Relaxed surfaces of SrPbTe2 (P-3m1)

Miller indices refer to the conventional cell with roughly a = 4.7 Å, c = 22.8 Å. A slab's termination, or an adsorbate's site, needn't be the most stable one. Unless it was free, the lattice is the bulk crystal's, which may come from another functional.

A (01-14) slab (12 Pb, 12 Sr and 24 Te atoms), relaxed in r2SCAN+rVV10:
48
Lattice="4.6555 0 0 0 27.9318 0 0 0 25.4339" pbc="T T F"
Te 0 0.036 7.648
Te 0 23.265 7.639
Te 0 4.753 7.733
Sr 2.328 2.387 7.828
Te 0 9.374 7.825
Te 0 13.963 7.823
Te 0 18.577 7.763
Sr 2.328 20.923 7.835
Sr 2.328 25.613 7.791
Pb 2.328 7.03 8.009
Pb 2.328 11.618 8.046
Pb 2.328 16.215 8.018
Pb 0 9.443 10.935
Pb 0 14.023 10.892
Pb 0 18.625 10.867
Sr 0 0 11.006
Sr 0 4.705 11.027
Sr 0 23.216 10.989
Te 2.328 2.352 11.095
Te 2.328 7.083 11.072
Te 2.328 11.696 11.084
Te 2.328 16.28 11.06
Te 2.328 20.863 11.088
Te 2.328 25.569 11.066
Te 0 9.396 14.346
Te 0 27.908 14.339
Sr 2.328 2.328 14.428
Te 0 4.691 14.368
Sr 2.328 7.043 14.445
Te 0 13.98 14.374
Te 0 18.564 14.35
Te 0 23.176 14.362
Sr 2.328 25.554 14.407
Pb 2.328 16.237 14.542
Pb 2.328 20.817 14.499
Pb 2.328 11.634 14.567
Pb 0 14.044 17.416
Pb 0 18.641 17.388
Pb 0 23.229 17.425
Sr 0 4.646 17.643
Sr 0 9.336 17.599
Te 2.328 16.296 17.611
Te 2.328 20.885 17.609
Sr 0 27.872 17.606
Te 2.328 11.683 17.671
Te 2.328 25.507 17.701
Te 2.328 2.291 17.786
Te 2.328 6.995 17.795

A (01-13) slab (18 Pb, 18 Sr and 36 Te atoms), relaxed in r2SCAN+rVV10:
72
Lattice="9.3111 0 0 -2.3278 25.8146 0 0 0 26.0856" pbc="T T F"
Pb -0.019 10.476 7.999
Te 2.312 12.376 8.052
Te 7.029 12.407 8.059
Pb 0.037 14.52 8.542
Pb 4.588 14.78 8.577
Te 2.347 16.969 8.668
Te 6.967 16.963 8.66
Sr 0.007 19.246 9.023
Sr 4.651 19.254 9.044
Te 2.324 21.586 9.139
Te 6.99 21.579 9.151
Sr 0.001 23.894 9.532
Sr 4.657 23.892 9.529
Te 0 0.422 9.68
Te 4.657 0.428 9.68
Sr 2.321 2.727 10.092
Sr 6.991 2.727 10.092
Te -0.001 5.096 10.275
Te 4.658 5.082 10.295
Pb 2.367 7.303 10.768
Pb 6.953 7.29 10.765
Te 4.664 9.646 10.94
Te -0.002 9.672 10.946
Pb 2.41 11.847 11.075
Pb 6.917 11.88 11.095
Te 0.006 14.189 11.587
Te 4.651 14.218 11.558
Pb 7.028 16.394 11.721
Pb 2.295 16.416 11.925
Te -0.008 18.779 12.274
Te 4.663 18.775 12.289
Sr 2.332 21.139 12.49
Sr 6.979 21.139 12.512
Te 0.001 23.481 12.762
Te 4.655 23.483 12.761
Sr 0 0 13.043
Sr 4.656 0 13.043
Te 2.328 2.331 13.324
Te 6.983 2.334 13.323
Sr 0.004 4.676 13.573
Sr 4.651 4.676 13.596
Te 2.32 7.039 13.797
Te 6.991 7.035 13.811
Pb 4.688 9.398 14.16
Pb -0.045 9.421 14.364
Te 2.332 11.597 14.527
Te 6.977 11.626 14.499
Pb 0.067 13.935 14.991
Pb 4.573 13.967 15.011
Te 6.985 16.143 15.14
Te 2.319 16.169 15.146
Pb 0.03 18.525 15.32
Pb 4.616 18.512 15.317
Te 2.325 20.733 15.791
Te 6.984 20.719 15.811
Sr -0.008 23.087 15.993
Sr 4.662 23.087 15.994
Te 2.326 25.387 16.406
Te 6.983 25.392 16.406
Sr 2.326 1.923 16.556
Sr 6.983 1.92 16.554
Te -0.006 4.236 16.934
Te 4.659 4.229 16.946
Sr 2.332 6.561 17.042
Sr 6.976 6.568 17.063
Te 4.637 8.846 17.418
Te 0.017 8.851 17.426
Pb 2.395 11.035 17.509
Pb 6.946 11.295 17.544
Te -0.045 13.408 18.027
Te 4.671 13.438 18.034
Pb 7.002 15.339 18.086

A (0001) slab (6 Pb, 6 Sr and 12 Te atoms), relaxed in r2SCAN+rVV10:
24
Lattice="4.6555 0 0 0 8.0636 0 0 0 38.2056" pbc="T T F"
Pb 0 0.115 8.117
Te 0 2.703 9.509
Te 2.328 6.742 9.498
Pb 2.328 1.437 11.228
Pb 0 5.435 11.566
Te 2.328 4.059 13.263
Te 0 8.054 13.269
Sr 0 2.671 15.22
Sr 2.328 6.743 15.209
Te 2.328 1.354 17.165
Te 0 5.369 17.151
Sr 2.328 4.042 19.103
Sr 0 8.053 19.102
Te 0 2.678 21.041
Te 2.328 6.726 21.054
Sr 2.328 1.361 22.986
Sr 0 5.352 22.996
Te 2.328 4.042 24.937
Te 0 8.037 24.942
Pb 2.328 6.66 26.639
Pb 0 2.595 26.978
Te 2.328 1.329 28.697
Te 0 5.354 28.708
Pb 2.328 3.917 30.088
